Relaxed crystal structures

Ti15VO24 (P1), relaxed in r2SCAN:
{"group": "P1", "cell": {"a": 5.462, "b": 9.027, "c": 9.029, "alpha": 68.49, "beta": 85.27, "gamma": 85.28}, "sites": [["Ti", "1a", 0, 0, 0], ["Ti", "1a", 0.0005, 0.2495, 0.2492], ["Ti", "1a", 0.3756, 0.3448, 0.347], ["Ti", "1a", 0.3784, 0.8436, 0.8443], ["Ti", "1a", 0.3793, 0.0947, 0.0943], ["Ti", "1a", 0.3823, 0.5935, 0.5957], ["Ti", "1a", 0.5004, 0.7493, 0.2499], ["Ti", "1a", 0.5009, 0.2482, 0.7504], ["Ti", "1a", 0.5009, 0.4985, 0.0006], ["Ti", "1a", 0.5015, 0.9996, 0.4989], ["Ti", "1a", 0.8778, 0.5945, 0.0956], ["Ti", "1a", 0.8805, 0.0942, 0.5932], ["Ti", "1a", 0.8804, 0.3464, 0.8412], ["Ti", "1a", 0.8817, 0.8405, 0.3455], ["Ti", "1a", 0.9995, 0.7493, 0.7497], ["V", "1a", 0.0028, 0.4997, 0.5005], ["O", "1a", 0.0316, 0.7969, 0.9541], ["O", "1a", 0.0329, 0.2051, 0.0458], ["O", "1a", 0.034, 0.2913, 0.4552], ["O", "1a", 0.0331, 0.7047, 0.5488], ["O", "1a", 0.1888, 0.4543, 0.1407], ["O", "1a", 0.1899, 0.8906, 0.2038], ["O", "1a", 0.1898, 0.9531, 0.6401], ["O", "1a", 0.1938, 0.3882, 0.7055], ["O", "1a", 0.3449, 0.6392, 0.7981], ["O", "1a", 0.3468, 0.141, 0.2965], ["O", "1a", 0.3469, 0.046, 0.8905], ["O", "1a", 0.3502, 0.5483, 0.3898], ["O", "1a", 0.5318, 0.7036, 0.0474], ["O", "1a", 0.5329, 0.7964, 0.454], ["O", "1a", 0.5335, 0.2028, 0.5476], ["O", "1a", 0.5352, 0.2959, 0.9537], ["O", "1a", 0.6838, 0.4536, 0.6432], ["O", "1a", 0.6892, 0.3893, 0.2052], ["O", "1a", 0.6893, 0.8889, 0.7039], ["O", "1a", 0.6898, 0.9537, 0.1412], ["O", "1a", 0.8463, 0.5469, 0.8903], ["O", "1a", 0.8474, 0.6425, 0.2919], ["O", "1a", 0.8485, 0.046, 0.3892], ["O", "1a", 0.8483, 0.1397, 0.7962]]}

Ti15VO24 (P1), relaxed in r2SCANh:
{"group": "P1", "cell": {"a": 5.502, "b": 9.079, "c": 9.064, "alpha": 68.63, "beta": 85.46, "gamma": 85.31}, "sites": [["Ti", "1a", 0, 0, 0], ["Ti", "1a", 0.0085, 0.2531, 0.245], ["Ti", "1a", 0.3935, 0.3565, 0.3458], ["Ti", "1a", 0.4004, 0.8533, 0.8473], ["Ti", "1a", 0.3951, 0.1029, 0.0965], ["Ti", "1a", 0.3951, 0.5993, 0.5998], ["Ti", "1a", 0.5032, 0.7504, 0.2493], ["Ti", "1a", 0.507, 0.2492, 0.7427], ["Ti", "1a", 0.5117, 0.4989, -0.0016], ["Ti", "1a", 0.5076, 1.0009, 0.4968], ["Ti", "1a", 0.8991, 0.6002, 0.0984], ["Ti", "1a", 0.9038, 0.1021, 0.5982], ["Ti", "1a", 0.8961, 0.3585, 0.8435], ["Ti", "1a", 0.8906, 0.8515, 0.3481], ["Ti", "1a", 1.0129, 0.7559, 0.7435], ["V", "1a", 0.0027, 0.5023, 0.5031], ["O", "1a", 0.0422, 0.7986, 0.9525], ["O", "1a", 0.0364, 0.2106, 0.0452], ["O", "1a", 0.0407, 0.2939, 0.451], ["O", "1a", 0.0421, 0.7053, 0.5551], ["O", "1a", 0.203, 0.4565, 0.1425], ["O", "1a", 0.2066, 0.9013, 0.1997], ["O", "1a", 0.207, 0.9557, 0.6452], ["O", "1a", 0.1977, 0.396, 0.7107], ["O", "1a", 0.3694, 0.6458, 0.8054], ["O", "1a", 0.3666, 0.1467, 0.3025], ["O", "1a", 0.3537, 0.0484, 0.8928], ["O", "1a", 0.3556, 0.5478, 0.3938], ["O", "1a", 0.5496, 0.7041, 0.0488], ["O", "1a", 0.5374, 0.7938, 0.4585], ["O", "1a", 0.5458, 0.2069, 0.5488], ["O", "1a", 0.5441, 0.2943, 0.9516], ["O", "1a", 0.6956, 0.4514, 0.6557], ["O", "1a", 0.6996, 0.3987, 0.1982], ["O", "1a", 0.7031, 0.9039, 0.6982], ["O", "1a", 0.6945, 0.9554, 0.1433], ["O", "1a", 0.8691, 0.5461, 0.8938], ["O", "1a", 0.8504, 0.6532, 0.2943], ["O", "1a", 0.8637, 0.0465, 0.3937], ["O", "1a", 0.8633, 0.147, 0.8028]]}

Ca3LaCr2Ti2O12 (Pm), relaxed in r2SCAN:
{"group": "Pm", "cell": {"a": 5.454, "b": 7.595, "c": 5.386, "beta": 89.8}, "sites": [["La", "1a", 0.0238, 0, 0.9927], ["Ca", "1b", 0.4627, 0.5, 0.4908], ["Ca", "1b", 0.9619, 0.5, 0.0094], ["Ca", "1a", 0.5382, 0, 0.5076], ["Cr", "2c", 0, 0.2567, 0.4994], ["Ti", "2c", 0.499, 0.255, 0], ["O", "1a", 0.4947, 0, 0.0707], ["O", "1b", 0.02, 0.5, 0.5738], ["O", "1b", 0.5132, 0.5, 0.9215], ["O", "1a", 0.9808, 0, 0.4361], ["O", "2c", 0.2833, 0.2105, 0.7149], ["O", "2c", 0.2133, 0.2875, 0.2115], ["O", "2c", 0.7174, 0.2901, 0.279], ["O", "2c", 0.7816, 0.218, 0.779]]}

Li3Co3Ti6O16 (P21), relaxed in r2SCAN:
{"group": "P2_1", "cell": {"a": 8.358, "b": 8.363, "c": 8.366, "beta": 90}, "sites": [["Li", "2a", 0.0032, 0, 0.2472], ["Li", "2a", 0.1257, 0.3758, 0.3711], ["Li", "2a", 0.3757, 0.6303, 0.8756], ["Co", "2a", 0.2473, 0.253, 0.9953], ["Co", "2a", 0.252, 0.7533, 0.5004], ["Co", "2a", 0.4983, 0.0042, 0.7493], ["Ti", "2a", 0.1127, 0.1289, 0.6123], ["Ti", "2a", 0.1273, 0.8694, 0.8699], ["Ti", "2a", 0.1333, 0.6228, 0.1185], ["Ti", "2a", 0.3604, 0.3829, 0.6227], ["Ti", "2a", 0.3742, 0.1317, 0.3683], ["Ti", "2a", 0.3805, 0.8848, 0.1245], ["O", "2a", 0.1107, 0.6287, 0.3604], ["O", "2a", 0.1097, 0.3948, 0.1225], ["O", "2a", 0.1107, 0.1153, 0.8612], ["O", "2a", 0.124, 0.6462, 0.8902], ["O", "2a", 0.1272, 0.8931, 0.6415], ["O", "2a", 0.1397, 0.8629, 0.1096], ["O", "2a", 0.1404, 0.1266, 0.3933], ["O", "2a", 0.1411, 0.3607, 0.6241], ["O", "2a", 0.3583, 0.64, 0.1263], ["O", "2a", 0.3603, 0.8799, 0.8902], ["O", "2a", 0.3625, 0.1413, 0.6153], ["O", "2a", 0.3692, 0.117, 0.136], ["O", "2a", 0.3793, 0.365, 0.3903], ["O", "2a", 0.384, 0.8876, 0.3638], ["O", "2a", 0.389, 0.611, 0.6249], ["O", "2a", 0.3917, 0.3777, 0.8599]]}

Fe4Ti2O9 (P1), relaxed in r2SCAN:
{"group": "P1", "cell": {"a": 8.731, "b": 8.72, "c": 5.436, "alpha": 105.22, "beta": 58.93, "gamma": 119.99}, "sites": [["Fe", "1a", 0.645, 0, 0.065], ["Fe", "1a", 0.9795, 0.6686, 0.0693], ["Fe", "1a", 0.2953, 0.338, 0.0803], ["Fe", "1a", 0.3591, 0.0091, 0.9529], ["Fe", "1a", 0.0214, 0.3469, 0.9642], ["Fe", "1a", 0.6836, 0.6843, 0.9589], ["Fe", "1a", 0.8576, 0.0059, 0.4327], ["Fe", "1a", 0.1854, 0.6792, 0.4501], ["Ti", "1a", 0.5177, 0.3392, 0.4523], ["Ti", "1a", 0.143, 0.0069, 0.572], ["Ti", "1a", 0.812, 0.3421, 0.5827], ["Ti", "1a", 0.476, 0.6747, 0.572], ["O", "1a", 0.8673, 0.9142, 0.7443], ["O", "1a", 0.1972, 0.5771, 0.7554], ["O", "1a", 0.5303, 0.243, 0.7539], ["O", "1a", 0.8464, 0.2177, 0.7635], ["O", "1a", 0.1814, 0.8839, 0.7518], ["O", "1a", 0.5098, 0.5449, 0.7624], ["O", "1a", 0.5499, 0.8948, 0.7509], ["O", "1a", 0.8751, 0.5646, 0.7633], ["O", "1a", 0.2153, 0.2314, 0.7481], ["O", "1a", 0.1431, 0.1105, 0.2628], ["O", "1a", 0.7949, 0.4361, 0.285], ["O", "1a", 0.4708, 0.7735, 0.2746], ["O", "1a", 0.1509, 0.8081, 0.2574], ["O", "1a", 0.816, 0.1379, 0.2611], ["O", "1a", 0.4771, 0.4652, 0.2778], ["O", "1a", 0.4512, 0.1171, 0.2752], ["O", "1a", 0.1081, 0.4477, 0.2791], ["O", "1a", 0.7788, 0.7744, 0.2614]]}

BaSr7MnTi7O24 (R3m), relaxed in r2SCAN:
{"group": "R3m", "cell": {"a": 11.047, "c": 13.538}, "sites": [["Ba", "3a", 0, 0, -0.0005], ["Sr", "3a", 0, 0, 0.4961], ["Sr", "9b", 0.166, 0.834, 0.329], ["Sr", "9b", 0.1682, 0.8318, 0.8301], ["Mn", "3a", 0, 0, 0.2477], ["Ti", "3a", 0, 0, 0.7439], ["Ti", "9b", 0.1662, 0.8338, 0.5781], ["Ti", "9b", 0.1682, 0.8318, 0.0786], ["O", "9b", 0.083, 0.917, 0.6662], ["O", "9b", 0.0825, 0.9175, 0.1704], ["O", "9b", 0.2485, 0.7515, 0.4983], ["O", "9b", 0.2516, 0.7484, 0.9992], ["O", "18c", 0.0006, 0.2539, 1.0003], ["O", "18c", 0.0852, 0.418, 0.1667]]}
